Relaxed surfaces of Ni13Pd2 (P-1)

Miller indices refer to the conventional cell with roughly a = 6.1 Å, b = 6.1 Å, c = 6.1 Å, alpha = 116.7°, beta = 116.9°, gamma = 91.4°. A slab's termination, or an adsorbate's site, needn't be the most stable one. Unless it was free, the lattice is the bulk crystal's, which may come from another functional.

A (21-3) slab with C added as an adsorbate (1 C, 65 Ni and 10 Pd atoms, net moment 45.7 μB), relaxed in RPBE with the first 40 atoms held:
76
Lattice="6.6229 0 0 -3.1063 13.6512 0 0 0 23.4231" pbc="T T F"
Pd 0.089 12.219 6.121
Ni -0.865 4.227 6.305
Ni 1.189 7.969 6.297
Ni 1.256 0.46 6.417
Ni 3.488 4.972 6.421
Ni 3.829 8.916 6.362
Ni 1.871 10.375 6.442
Ni 3.537 1.241 6.466
Ni 1.711 3.126 6.537
Ni -1.067 6.868 6.534
Ni 2.335 13.285 6.451
Ni -0.511 9.673 6.585
Ni 1.094 5.54 6.674
Pd -2.446 11.508 6.904
Ni 6.084 1.895 7.096
Ni 4.142 3.072 7.927
Pd 3.029 7.081 7.871
Ni -0.781 12.986 8.319
Ni 0.233 3.856 8.362
Ni 4.913 5.382 8.393
Ni -1.389 8.291 8.445
Ni 1.075 9.092 8.356
Ni 1.679 11.813 8.43
Ni 1.95 1.804 8.499
Ni -3.087 13.59 8.479
Ni 4.318 0.639 8.619
Ni 2.455 4.659 8.6
Ni 3.309 9.796 8.552
Pd 0.525 6.56 8.989
Ni -0.662 10.604 8.98
Pd 6.065 2.087 9.976
Ni -2.541 11.668 10.009
Ni 2.279 7.997 10.24
Ni 4.103 3.984 10.285
Ni 4.669 6.79 10.43
Ni 0.214 12.475 10.372
Ni 1.346 0.326 10.472
Ni 1.643 3.283 10.451
Ni -0.059 8.63 10.462
Ni 1.836 10.469 10.493
Ni -0.324 4.757 10.56
Ni 2.407 13.264 10.616
Ni 4.208 9.276 10.711
Pd 3.546 1.527 10.944
Ni 2.447 5.592 10.887
Ni 0.556 6.674 11.794
Pd -0.635 10.702 11.922
Ni 5.302 2.995 12.301
Ni -2.54 12.576 12.311
Ni 1.047 1.829 12.413
Ni 2.947 3.694 12.434
Ni 3.116 7.431 12.407
Ni 4.835 5.47 12.493
Ni -1.26 8.087 12.524
Ni 1.654 11.864 12.508
Ni 1.213 9.016 12.624
Ni -0.304 13.386 12.559
Ni 0.623 4.347 12.695
Ni 5.487 0.54 12.909
Pd 3.579 10.147 13.16
Ni 3.573 1.743 13.761
Pd 2.389 5.65 14.097
Ni 0.367 7.192 14.19
Ni -1.146 11.767 14.254
Ni 1.377 0.518 14.385
Ni -0.509 2.28 14.439
Ni 4.261 3.953 14.436
Ni 1.769 3.098 14.513
Ni 4.628 6.794 14.496
Ni 3.085 12.407 14.491
C 0.84 8.907 14.608
Ni -0.966 9.284 14.57
Ni 1.177 10.705 14.552
Ni 0.79 13.162 14.64
Ni 2.595 8.313 14.652
Pd -0.136 4.85 15.057

A (21-3) slab with C added as an adsorbate (1 C, 65 Ni and 10 Pd atoms, net moment 45.5 μB), relaxed in RPBE with the first 40 atoms held:
76
Lattice="6.6229 0 0 -3.1063 13.6512 0 0 0 23.4231" pbc="T T F"
Pd 0.089 12.219 6.121
Ni -0.865 4.227 6.305
Ni 1.189 7.969 6.297
Ni 1.256 0.46 6.417
Ni 3.488 4.972 6.421
Ni 3.829 8.916 6.362
Ni 1.871 10.375 6.442
Ni 3.537 1.241 6.466
Ni 1.711 3.126 6.537
Ni -1.067 6.868 6.534
Ni 2.335 13.285 6.451
Ni -0.511 9.673 6.585
Ni 1.094 5.54 6.674
Pd -2.446 11.508 6.904
Ni 6.084 1.895 7.096
Ni 4.142 3.072 7.927
Pd 3.029 7.081 7.871
Ni -0.781 12.986 8.319
Ni 0.233 3.856 8.362
Ni 4.913 5.382 8.393
Ni -1.389 8.291 8.445
Ni 1.075 9.092 8.356
Ni 1.679 11.813 8.43
Ni 1.95 1.804 8.499
Ni -3.087 13.59 8.479
Ni 4.318 0.639 8.619
Ni 2.455 4.659 8.6
Ni 3.309 9.796 8.552
Pd 0.525 6.56 8.989
Ni -0.662 10.604 8.98
Pd 6.065 2.087 9.976
Ni -2.541 11.668 10.009
Ni 2.279 7.997 10.24
Ni 4.103 3.984 10.285
Ni 4.669 6.79 10.43
Ni 0.214 12.475 10.372
Ni 1.346 0.326 10.472
Ni 1.643 3.283 10.451
Ni -0.059 8.63 10.462
Ni 1.836 10.469 10.493
Ni -0.312 4.773 10.634
Ni 2.407 13.21 10.586
Ni 2.458 5.601 10.847
Ni 4.174 9.299 10.75
Pd 3.551 1.525 10.952
Ni 0.635 6.723 11.806
Pd -0.64 10.689 11.921
Ni 5.324 3.079 12.294
Ni -2.487 12.465 12.33
Ni 1.157 1.916 12.416
Ni 2.944 3.798 12.449
Ni 3.079 7.424 12.416
Ni -1.218 8.082 12.475
Ni 1.295 9.105 12.5
Ni 1.748 11.788 12.526
Ni -0.234 13.343 12.596
Ni 5.572 0.619 12.725
Ni 4.868 5.587 12.654
Ni 0.578 4.442 12.874
Pd 3.714 9.906 13.494
Ni 3.558 1.755 13.658
Ni 0.044 6.787 14.126
Pd 2.424 5.688 14.219
Ni -0.871 11.687 14.27
Ni 1.36 0.471 14.393
Ni 4.33 3.931 14.435
Ni -0.438 9.198 14.393
Ni 6.112 2.174 14.5
Ni 1.836 3.09 14.543
Ni 4.345 7.41 14.506
C 6.07 0.318 14.57
Ni 1.937 8.24 14.581
Ni 1.386 10.694 14.573
Ni 3.358 12.183 14.644
Ni 1.171 13.24 14.603
Pd -0.054 4.597 15.374

A (21-3) slab (65 Ni and 10 Pd atoms, net moment 48.3 μB), relaxed in RPBE with the first 40 atoms held:
75
Lattice="6.6229 0 0 -3.1063 13.6512 0 0 0 23.4231" pbc="T T F"
Pd 0.089 12.219 6.121
Ni -0.865 4.227 6.305
Ni 1.189 7.969 6.297
Ni 1.256 0.46 6.417
Ni 3.488 4.972 6.421
Ni 3.829 8.916 6.362
Ni 1.871 10.375 6.442
Ni 3.537 1.241 6.466
Ni 1.711 3.126 6.537
Ni -1.067 6.868 6.534
Ni 2.335 13.285 6.451
Ni -0.511 9.673 6.585
Ni 1.094 5.54 6.674
Pd -2.446 11.508 6.904
Ni 6.084 1.895 7.096
Ni 4.142 3.072 7.927
Pd 3.029 7.081 7.871
Ni -0.781 12.986 8.319
Ni 0.233 3.856 8.362
Ni 4.913 5.382 8.393
Ni -1.389 8.291 8.445
Ni 1.075 9.092 8.356
Ni 1.679 11.813 8.43
Ni 1.95 1.804 8.499
Ni -3.087 13.59 8.479
Ni 4.318 0.639 8.619
Ni 2.455 4.659 8.6
Ni 3.309 9.796 8.552
Pd 0.525 6.56 8.989
Ni -0.662 10.604 8.98
Pd 6.065 2.087 9.976
Ni -2.541 11.668 10.009
Ni 2.279 7.997 10.24
Ni 4.103 3.984 10.285
Ni 4.669 6.79 10.43
Ni 0.214 12.475 10.372
Ni 1.346 0.326 10.472
Ni 1.643 3.283 10.451
Ni -0.059 8.63 10.462
Ni 1.836 10.469 10.493
Ni -0.332 4.784 10.551
Ni 2.403 13.277 10.638
Ni 4.226 9.263 10.684
Pd 3.547 1.521 10.949
Ni 2.425 5.591 10.916
Ni 0.545 6.656 11.94
Pd -0.643 10.699 11.934
Ni 5.293 2.969 12.305
Ni -2.574 12.601 12.323
Ni 1.038 1.806 12.423
Ni 2.969 3.668 12.444
Ni 3.197 7.464 12.373
Ni 4.824 5.445 12.494
Ni 1.27 8.969 12.48
Ni 1.592 11.878 12.528
Ni 0.664 4.275 12.604
Ni -1.192 8.168 12.567
Ni -0.352 13.402 12.561
Ni 5.468 0.538 12.996
Pd 3.478 10.178 13.056
Ni 3.525 1.712 13.826
Pd 2.327 5.751 14.019
Ni -1.214 11.72 14.248
Ni 0.392 7.581 14.335
Ni 1.275 0.482 14.384
Ni 0.952 10.398 14.39
Ni 6.073 2.368 14.457
Ni 1.729 3.146 14.506
Ni 4.167 3.971 14.475
Ni 4.632 6.888 14.481
Ni 3.015 12.289 14.503
Ni 2.67 8.343 14.561
Ni -1.3 9.292 14.624
Ni 0.745 13.032 14.618
Pd -0.21 5.04 14.8

A (21-3) slab with CH3 added as an adsorbate (1 C, 3 H, 65 Ni and 10 Pd atoms, net moment 47.9 μB), relaxed in RPBE with the first 40 atoms held:
79
Lattice="6.6229 0 0 -3.1063 13.6512 0 0 0 23.4231" pbc="T T F"
Pd 0.089 12.219 6.121
Ni -0.865 4.227 6.305
Ni 1.189 7.969 6.297
Ni 1.256 0.46 6.417
Ni 3.488 4.972 6.421
Ni 3.829 8.916 6.362
Ni 1.871 10.375 6.442
Ni 3.537 1.241 6.466
Ni 1.711 3.126 6.537
Ni -1.067 6.868 6.534
Ni 2.335 13.285 6.451
Ni -0.511 9.673 6.585
Ni 1.094 5.54 6.674
Pd -2.446 11.508 6.904
Ni 6.084 1.895 7.096
Ni 4.142 3.072 7.927
Pd 3.029 7.081 7.871
Ni -0.781 12.986 8.319
Ni 0.233 3.856 8.362
Ni 4.913 5.382 8.393
Ni -1.389 8.291 8.445
Ni 1.075 9.092 8.356
Ni 1.679 11.813 8.43
Ni 1.95 1.804 8.499
Ni -3.087 13.59 8.479
Ni 4.318 0.639 8.619
Ni 2.455 4.659 8.6
Ni 3.309 9.796 8.552
Pd 0.525 6.56 8.989
Ni -0.662 10.604 8.98
Pd 6.065 2.087 9.976
Ni -2.541 11.668 10.009
Ni 2.279 7.997 10.24
Ni 4.103 3.984 10.285
Ni 4.669 6.79 10.43
Ni 0.214 12.475 10.372
Ni 1.346 0.326 10.472
Ni 1.643 3.283 10.451
Ni -0.059 8.63 10.462
Ni 1.836 10.469 10.493
Ni -0.332 4.789 10.553
Ni 2.407 13.274 10.642
Ni 4.229 9.258 10.672
Ni 2.428 5.591 10.913
Pd 3.546 1.518 10.952
Ni 0.566 6.669 11.943
Pd -0.652 10.702 11.926
Ni 5.293 2.974 12.303
Ni 1.032 1.805 12.417
Ni 2.968 3.666 12.444
Ni 3.172 7.473 12.37
Ni -2.581 12.613 12.35
Ni 4.818 5.448 12.495
Ni 1.24 9.012 12.525
Ni 1.594 11.867 12.513
Ni 0.665 4.28 12.603
Ni -1.202 8.146 12.551
Ni -0.337 13.394 12.567
Ni 5.448 0.538 12.987
Pd 3.487 10.166 13.033
Ni 3.517 1.706 13.825
Pd 2.335 5.741 14.023
Ni -1.243 11.715 14.217
Ni 0.399 7.558 14.329
Ni 1.279 0.486 14.371
Ni 6.073 2.363 14.447
Ni 1.726 3.143 14.505
Ni 4.169 3.962 14.474
Ni 4.638 6.892 14.482
Ni 1.022 10.469 14.496
Ni 2.678 8.337 14.553
Ni -1.258 9.297 14.585
Ni 3.005 12.275 14.552
Ni 0.721 13.026 14.666
Pd -0.211 5.033 14.801
C 1.647 11.849 16.127
H 1.3 10.834 16.453
H 2.692 11.936 16.519
H 1.038 12.574 16.71

A (21-3) slab with CH3 added as an adsorbate (1 C, 3 H, 65 Ni and 10 Pd atoms, net moment 47.7 μB), relaxed in RPBE with the first 40 atoms held:
79
Lattice="6.6229 0 0 -3.1063 13.6512 0 0 0 23.4231" pbc="T T F"
Pd 0.089 12.219 6.121
Ni -0.865 4.227 6.305
Ni 1.189 7.969 6.297
Ni 1.256 0.46 6.417
Ni 3.488 4.972 6.421
Ni 3.829 8.916 6.362
Ni 1.871 10.375 6.442
Ni 3.537 1.241 6.466
Ni 1.711 3.126 6.537
Ni -1.067 6.868 6.534
Ni 2.335 13.285 6.451
Ni -0.511 9.673 6.585
Ni 1.094 5.54 6.674
Pd -2.446 11.508 6.904
Ni 6.084 1.895 7.096
Ni 4.142 3.072 7.927
Pd 3.029 7.081 7.871
Ni -0.781 12.986 8.319
Ni 0.233 3.856 8.362
Ni 4.913 5.382 8.393
Ni -1.389 8.291 8.445
Ni 1.075 9.092 8.356
Ni 1.679 11.813 8.43
Ni 1.95 1.804 8.499
Ni -3.087 13.59 8.479
Ni 4.318 0.639 8.619
Ni 2.455 4.659 8.6
Ni 3.309 9.796 8.552
Pd 0.525 6.56 8.989
Ni -0.662 10.604 8.98
Pd 6.065 2.087 9.976
Ni -2.541 11.668 10.009
Ni 2.279 7.997 10.24
Ni 4.103 3.984 10.285
Ni 4.669 6.79 10.43
Ni 0.214 12.475 10.372
Ni 1.346 0.326 10.472
Ni 1.643 3.283 10.451
Ni -0.059 8.63 10.462
Ni 1.836 10.469 10.493
Ni -0.341 4.785 10.545
Ni 2.402 13.277 10.632
Ni 4.233 9.26 10.676
Ni 2.433 5.595 10.927
Pd 3.549 1.52 10.952
Ni 0.531 6.657 11.926
Pd -0.635 10.694 11.938
Ni 5.293 2.98 12.309
Ni -2.578 12.611 12.32
Ni 1.029 1.8 12.422
Ni 2.975 3.662 12.442
Ni 3.198 7.481 12.381
Ni 4.821 5.472 12.517
Ni 1.272 8.959 12.489
Ni 1.586 11.885 12.521
Ni 0.668 4.272 12.581
Ni -1.194 8.179 12.582
Ni -0.357 13.403 12.561
Ni 5.455 0.54 12.99
Pd 3.475 10.191 13.007
Ni 3.519 1.71 13.834
Pd 2.314 5.739 13.976
Ni -1.233 11.712 14.24
Ni 0.402 7.561 14.304
Ni 1.267 0.477 14.385
Ni 0.922 10.407 14.369
Ni 6.057 2.356 14.462
Ni 1.715 3.14 14.495
Ni 4.153 3.97 14.477
Ni 2.999 12.286 14.491
Ni 4.615 6.889 14.555
Ni 2.661 8.393 14.606
Ni 0.728 13.025 14.618
Ni -1.35 9.273 14.694
Pd -0.216 5.025 14.771
C 4.131 8.22 16.143
H 3.078 8.47 16.471
H -1.873 9.052 16.58
H 4.409 7.31 16.707

A (2-11) slab (65 Ni and 10 Pd atoms, net moment 53.1 μB), relaxed in r2SCAN with the first 27 atoms held:
75
Lattice="6.3811 0 0 2.7737 12.9398 0 0 0 24.079" pbc="T T F"
Ni 3.63 6.437 10.238
Ni 0.437 1.283 10.752
Ni 6.399 9.07 11.265
Ni 4.112 3.972 11.531
Ni 1.907 4.819 11.629
Ni 8.945 12.119 11.635
Pd 5.978 6.15 11.749
Ni 2.186 0.04 11.758
Pd 4.475 1.157 11.817
Ni 1.886 7.267 11.808
Ni 2.348 9.554 11.804
Ni 4.497 10.693 11.762
Ni 2.164 2.488 11.937
Ni 4.281 8.128 11.931
Ni 6.34 3.335 12.035
Ni 6.827 11.178 12.301
Ni 3.634 6.024 12.814
Ni 0.442 0.871 13.327
Ni 7.31 8.713 13.593
Ni 2.987 3.921 13.697
Ni 5.105 9.56 13.691
Ni 4.92 2.495 13.824
Ni 5.383 4.781 13.821
Pd 2.794 10.891 13.811
Ni 2.772 1.355 13.866
Pd 1.291 5.898 13.879
Ni 5.083 12.008 13.87
Ni 2.215 0.19 7.512
Ni 4.475 1.118 7.545
Pd 2.365 9.489 7.514
Ni 2.596 2.648 7.58
Pd 7.323 4.649 7.598
Ni 6.944 7.332 7.628
Ni 4.665 8.236 7.563
Ni 2.696 12.243 7.564
Ni 5.04 3.445 7.679
Ni 4.603 10.797 7.74
Ni 5.009 5.89 7.754
Ni 6.837 11.654 7.802
Ni 2.837 6.745 8.014
Ni 0.386 1.627 8.249
Ni 6.411 9.488 8.642
Ni 3.251 4.425 9.047
Ni 5.116 0.087 9.541
Pd 2.776 1.337 9.645
Ni 5.73 7.382 9.6
Ni 3.833 12.187 9.591
Ni 5.563 4.813 9.713
Ni 1.296 5.933 9.69
Ni 1.782 8.253 9.688
Pd 4.069 9.354 9.746
Ni 8.247 10.696 9.733
Ni 5.038 2.539 9.759
Ni 1.137 3.39 9.796
Ni 6.019 11.446 10.052
Ni 5.369 7.217 14.038
Ni 3.103 8.07 13.973
Ni 7.503 12.856 13.972
Ni 0.866 3.024 14.276
Ni 6.829 10.74 14.894
Ni 3.682 5.646 15.316
Ni 1.189 0.435 15.544
Ni 5.386 1.346 15.826
Ni 6.354 8.6 15.786
Ni 2.234 9.428 15.819
Pd 3.222 2.714 15.923
Ni 5.491 3.841 15.934
Ni 6.248 12.889 15.922
Ni 1.504 4.67 16.028
Ni 5.968 6.192 16.032
Ni 1.829 7.103 15.977
Ni 4.134 7.944 16.041
Pd 4.496 10.644 15.99
Ni 8.526 11.937 16.038
Ni 0.867 2.473 16.621

A (12-1) slab (52 Ni and 8 Pd atoms, net moment 42.9 μB), relaxed in r2SCAN with the first 25 atoms held:
60
Lattice="6.3341 0 0 2.6981 10.2594 0 0 0 24.5756" pbc="T T F"
Pd 2.285 2.124 10.442
Ni 5.425 9.875 10.388
Ni 5.571 4.989 10.538
Ni 7.913 8.736 10.544
Ni 5.885 7.378 10.619
Ni 0.361 0.355 10.997
Ni 6.356 2.759 11.145
Ni 3.53 5.995 11.523
Ni 1.502 4.638 11.598
Ni 3.844 8.385 11.604
Pd 4.432 0.991 11.699
Ni 3.99 3.499 11.754
Ni 7.798 7.048 12.194
Ni 6.277 8.916 12.381
Ni 2.057 0.525 12.568
Ni 5.865 4.073 13.009
Pd 5.424 6.581 13.063
Ni 6.325 1.577 13.239
Ni 2.019 2.935 13.164
Ni 8.71 9.447 13.158
Ni 3.499 4.813 13.618
Ni 3.161 7.217 13.765
Ni 3.971 0.194 14.144
Ni 4.284 2.584 14.225
Ni 4.64 9.096 14.219
Ni 6.269 0.022 7.171
Ni 4.699 1.887 7.398
Ni 2.226 5.372 7.798
Ni 2.669 2.999 7.966
Ni 4.721 4.345 8.04
Pd 8.129 7.971 7.952
Ni 2.594 0.634 8.204
Ni 6.305 6.151 8.297
Ni 5.822 8.553 8.502
Ni 0.468 1.656 8.737
Ni 4.832 0.173 9.028
Pd 4.017 6.792 9.023
Ni 7.073 3.973 9.052
Ni 3.577 9.347 9.058
Ni 4.678 2.599 9.569
Ni 3.132 4.467 9.763
Ni 7.932 6.304 9.935
Pd 7.585 5.442 14.298
Ni 7.126 7.99 14.382
Ni 1.924 1.269 14.823
Ni 6.727 3.105 14.995
Ni 5.174 4.983 15.208
Pd 5.861 0.737 15.721
Ni 2.807 3.623 15.741
Ni 4.984 7.391 15.726
Ni 2.651 8.39 15.777
Ni 3.07 5.99 15.989
Ni 6.773 9.259 16.282
Ni 3.572 1.412 16.439
Ni 7.195 6.905 16.5
Ni 5.135 3.179 16.698
Pd 4.456 9.851 16.734
Ni 7.174 4.557 16.784
Ni 1.31 2.196 16.951
Ni 5.175 5.69 17.336

A (21-1) slab (52 Ni and 8 Pd atoms, net moment 42.7 μB), relaxed in r2SCAN with the first 24 atoms held:
60
Lattice="6.3811 0 0 -2.7468 10.2152 0 0 0 24.456" pbc="T T F"
Pd 4.475 6.54 10.482
Ni 0.87 9.67 10.513
Ni -1.461 8.95 10.586
Ni 0.915 3.507 10.653
Ni 1.872 1.212 10.768
Ni 2.186 5.833 11.35
Ni 3.143 3.539 11.465
Ni 2.772 8.311 11.531
Pd 5.964 0.506 11.635
Ni 0.442 7.591 11.605
Ni -0.21 5.226 11.972
Ni 5.348 2.96 12.091
Ni 3.621 1.292 12.365
Ni -0.853 9.839 12.639
Ni -1.676 7.573 12.758
Pd 1.277 2.078 13.095
Ni 4.053 5.209 13.126
Ni 1.723 4.488 13.199
Ni 1.352 9.261 13.265
Ni 2.309 6.966 13.38
Ni 5.37 1.372 13.963
Ni -0.426 3.85 14.144
Ni 3.58 9.292 14.077
Ni 3.625 3.129 14.217
Ni 6.307 0.046 7.249
Ni 1.846 8.591 7.523
Ni 1.088 6.325 7.613
Pd 3.987 0.761 7.916
Ni 4.558 3.205 8.009
Ni -1.221 5.724 8.097
Ni 0.455 3.991 8.215
Ni 4.117 8.037 8.224
Ni 1.739 0.023 8.667
Ni 2.294 2.477 8.811
Pd 2.808 4.897 8.934
Ni -0.044 7.987 8.91
Ni 0.006 1.804 9.09
Ni 2.947 9.719 9.38
Ni 2.177 7.4 9.484
Ni 0.437 5.782 9.782
Ni 5.058 4.098 10.04
Ni 4.215 1.833 10.136
Pd 0.051 6.3 14.228
Ni 3.054 0.75 14.587
Ni -0.564 8.714 14.689
Ni 4.086 6.991 14.943
Ni 2.352 5.384 15.224
Ni 1.512 3.078 15.401
Ni 0.888 0.759 15.511
Ni 4.537 4.749 15.848
Pd 1.711 7.93 15.784
Ni 4.98 0.158 15.934
Ni 5.647 2.54 16.084
Ni 0.398 4.919 16.424
Ni -2.335 8.834 16.496
Ni -0.642 7.133 16.633
Pd 3.309 1.952 16.737
Ni -0.044 9.668 16.691
Ni 3.419 6.496 17.1
Ni 2.564 4.275 17.2

A (12-2) slab (65 Ni and 10 Pd atoms, net moment 52.6 μB), relaxed in r2SCAN:
75
Lattice="6.3811 0 0 -2.3232 10.5391 0 0 0 26.626" pbc="T T F"
Ni 1.904 3.683 7.328
Ni -0.942 8.131 7.315
Ni 5.639 2.19 7.598
Ni 2.846 5.965 7.641
Pd 0.873 0.057 8.04
Ni 4.047 4.001 8.226
Ni 0.835 9.481 8.165
Ni 3.277 1.726 8.266
Pd 3.132 8.445 8.278
Ni 0.867 7.039 8.466
Ni -0.073 4.448 8.583
Ni 4.92 6.373 8.775
Ni 1.111 2.322 9.036
Ni 4.946 0.204 9.125
Ni 2.097 4.655 9.412
Ni -0.963 8.588 9.591
Ni 5.085 2.445 9.785
Ni 2.49 0.289 10.041
Ni 2.838 6.775 10.041
Ni 1.287 8.666 10.468
Ni 0.449 6.257 10.648
Pd 4.505 4.811 10.726
Pd 2.797 2.673 10.946
Ni 0.443 3.677 10.864
Ni 0.401 1.071 10.964
Ni 3.526 9.261 11.035
Ni 4.438 0.642 11.41
Ni 4.755 7.188 11.431
Ni 2.198 4.989 11.816
Ni -0.625 9.371 11.845
Ni 5.089 2.741 12.216
Ni 2.289 7.252 12.27
Ni 2.312 0.926 12.584
Ni -0.198 5.015 12.684
Ni 0.894 2.851 13.09
Ni -0.023 0.494 13.224
Pd 1.687 9.526 13.19
Ni 4.044 8.459 13.313
Ni 4.054 5.885 13.402
Pd 0.021 7.393 13.436
Ni 3.137 3.529 13.536
Ni 4.229 1.365 13.942
Ni 1.719 5.454 14.042
Ni 5.323 3.639 14.41
Ni -0.581 9.667 14.356
Ni 1.833 1.391 14.81
Ni 2.333 7.548 14.781
Ni -0.407 5.738 15.216
Ni 3.334 9.731 15.195
Ni 4.563 7.658 15.591
Pd 1.234 3.707 15.68
Ni 3.63 5.309 15.662
Ni 3.588 2.703 15.762
Pd 5.907 1.569 15.9
Ni 3.582 0.122 15.978
Ni 0.42 8.253 16.158
Ni 1.541 6.091 16.585
Ni -1.131 10.144 16.585
Ni 5.327 3.935 16.841
Ni 2.67 8.33 17.035
Ni 1.934 1.725 17.214
Ni -0.915 6.176 17.501
Ni 2.92 4.058 17.59
Ni 5.492 0.007 17.851
Ni 4.104 1.932 18.043
Ni 0.841 9.88 18.16
Pd -1.424 8.474 18.348
Ni -0.017 2.379 18.4
Ni 0.754 4.654 18.36
Ni 0.873 7.438 18.461
Pd 3.158 6.323 18.586
Ni 1.185 0.414 18.985
Ni 4.773 4.19 19.028
Ni 2.127 2.697 19.298
Ni 2.65 8.788 19.311

A (21-1) slab (52 Ni and 8 Pd atoms, net moment 42.8 μB), relaxed in r2SCAN:
60
Lattice="6.3811 0 0 -2.7468 10.2152 0 0 0 24.1477" pbc="T T F"
Ni 2.752 0.144 7.308
Ni 2.096 2.407 7.283
Pd 3.006 4.632 7.643
Ni 2.512 7.156 7.583
Ni 2.399 9.632 7.729
Ni 0.338 8.033 7.776
Ni -0.024 1.688 7.985
Ni 0.653 5.673 8.063
Ni 5.299 3.901 8.357
Ni 4.105 1.756 8.495
Pd -1.629 6.55 8.636
Ni -1.651 9.134 8.662
Ni 1.851 1.222 9.248
Ni 1.127 3.551 9.214
Ni 0.785 9.701 9.374
Ni 2.327 5.798 9.722
Ni 2.7 8.174 9.657
Ni 3.343 3.547 10.007
Pd 5.925 0.326 10.144
Ni 0.404 7.465 10.154
Ni -0.272 5.139 10.314
Ni 5.544 2.806 10.403
Ni 3.644 1.318 10.872
Ni -1.832 7.561 10.999
Ni -0.903 9.772 11.029
Pd 1.325 2.019 11.621
Ni 1.733 4.506 11.619
Ni 4.041 5.246 11.607
Ni 2.275 6.989 11.706
Ni 1.351 9.264 11.683
Ni 5.404 1.349 12.442
Ni 3.638 3.092 12.541
Ni -0.436 3.832 12.529
Pd -0.027 6.318 12.527
Ni 3.581 9.289 12.464
Ni 3.13 0.777 13.148
Ni -0.546 8.781 13.119
Ni 4.035 7.02 13.276
Ni 2.135 5.532 13.744
Ni 1.569 3.199 13.833
Ni 0.894 0.873 13.993
Pd 1.753 8.012 14.003
Ni 4.336 4.791 14.141
Ni 5.351 2.54 14.425
Ni 4.979 0.164 14.491
Ni -2.235 8.852 14.774
Ni 0.171 4.787 14.933
Ni -0.554 7.116 14.9
Pd 2.927 1.788 15.512
Ni 0.202 9.42 15.485
Ni 3.574 6.582 15.652
Ni 2.38 4.437 15.791
Ni 0.644 2.665 16.085
Ni 1.321 6.649 16.162
Ni 0.96 0.305 16.372
Ni 2.533 8.921 16.418
Pd 4.673 3.706 16.505
Ni 5.166 1.182 16.564
Ni -1.455 8.194 16.84
Ni -0.799 5.931 16.864

A (1-20) slab (52 Ni and 8 Pd atoms, net moment 42.6 μB), relaxed in r2SCAN with the first 24 atoms held:
60
Lattice="6.0789 0 0 2.1419 10.5848 0 0 0 24.6793" pbc="T T F"
Pd 1.78 4.168 10.412
Ni 1.681 1.67 10.638
Ni 0 0 10.73
Ni 6.54 8.915 10.822
Pd 6.441 6.417 11.047
Ni 3.829 0.732 11.219
Ni 3.738 3.044 11.371
Ni 2.697 8.195 11.617
Ni 3.687 5.873 11.673
Ni 5.764 4.093 11.86
Ni 5.787 1.798 12.246
Ni 1.784 0.018 12.433
Ni 4.917 8.281 12.489
Ni 1.734 2.847 12.735
Ni 1.643 5.159 12.887
Pd 7.251 10.059 13.059
Ni 7.153 7.561 13.284
Ni 5.472 5.891 13.376
Ni 3.791 4.221 13.468
Pd 3.692 1.724 13.694
Ni 3.221 6.624 13.866
Ni 3.131 8.935 14.018
Ni 0.938 1.18 14.319
Ni 6.026 3.502 14.263
Ni 2.333 7.046 7.438
Ni 7.748 9.548 7.356
Pd 4.34 8.705 7.686
Ni 5.308 1.423 7.835
Ni 5.006 3.754 7.791
Ni 4.57 6.224 7.881
Ni 2.827 4.656 8.079
Ni 1.118 2.986 8.204
Pd 1.47 0.547 8.369
Ni 6.667 5.381 8.463
Ni 6.469 7.789 8.603
Ni 6.177 10.376 8.935
Ni 3.349 2.319 8.982
Ni 2.434 8.777 9.306
Ni 2.421 6.457 9.653
Ni 4.542 4.801 9.81
Ni 5.593 2.516 9.89
Ni 4.482 7.46 9.989
Ni 4.374 9.739 10.341
Ni 5.161 10.017 14.473
Ni 5.258 7.685 14.824
Ni 2.185 3.556 15.042
Ni 7.215 5.933 15.045
Ni 7.359 8.579 15.52
Ni 4.978 0.419 15.602
Pd 4.259 5.262 15.811
Ni 4.501 2.787 15.944
Ni 2.762 1.217 16.088
Ni 3.176 10.17 16.112
Ni 0.581 2.009 16.476
Pd 3.459 7.747 16.508
Ni 6.396 4.328 16.63
Ni 5.441 9.402 16.683
Ni 6.053 6.906 16.884
Ni 2.114 5.76 17.097
Ni 2.494 3.394 17.235

A (10-1) slab (39 Ni and 6 Pd atoms, net moment 31.4 μB), relaxed in r2SCAN:
45
Lattice="6.0719 0 0 -2.8745 5.6443 0 0 0 28.4021" pbc="T T F"
Pd 1.285 3.191 7.265
Ni -1.16 2.451 7.408
Ni -0.687 4.948 7.487
Ni 2.868 1.487 7.938
Ni 0.469 1.005 8.531
Ni 3.58 4.061 8.602
Ni 1.463 5.287 8.59
Ni -0.144 3.513 9.242
Ni 4.387 1.686 9.668
Ni 2.14 2.777 9.917
Ni 2.229 0.27 9.96
Ni 2.888 5.408 10.487
Ni 0.272 1.943 11.1
Ni 0.837 4.387 11.202
Pd -1.651 3.654 11.303
Pd 4.063 1.062 12.109
Ni 1.581 0.302 12.264
Ni 2.138 2.74 12.35
Ni 2.699 4.927 12.878
Ni 0.244 4.48 13.536
Ni 0.291 1.918 13.581
Ni 4.14 2.992 13.769
Ni 2.577 1.248 14.201
Ni -1.86 5.149 14.634
Ni 4.864 0.578 14.821
Ni 2.036 3.661 14.866
Ni -0.419 3.214 15.524
Ni 3.574 2.195 16.138
Ni 0.142 5.401 16.052
Pd 1.092 1.435 16.293
Pd -2.141 4.487 17.099
Ni 1.443 3.754 17.2
Ni 4.882 0.553 17.303
Ni -0.608 2.732 17.915
Ni 2.926 2.226 18.442
Ni 0.14 5.364 18.485
Ni 0.767 0.811 18.734
Ni 2.424 4.628 19.16
Ni 0.817 2.854 19.812
Ni -1.3 4.08 19.8
Ni 4.686 1.491 19.872
Ni 2.287 1.009 20.464
Ni 2.967 3.193 20.915
Ni 0.243 0.045 20.994
Pd 0.996 4.95 21.137
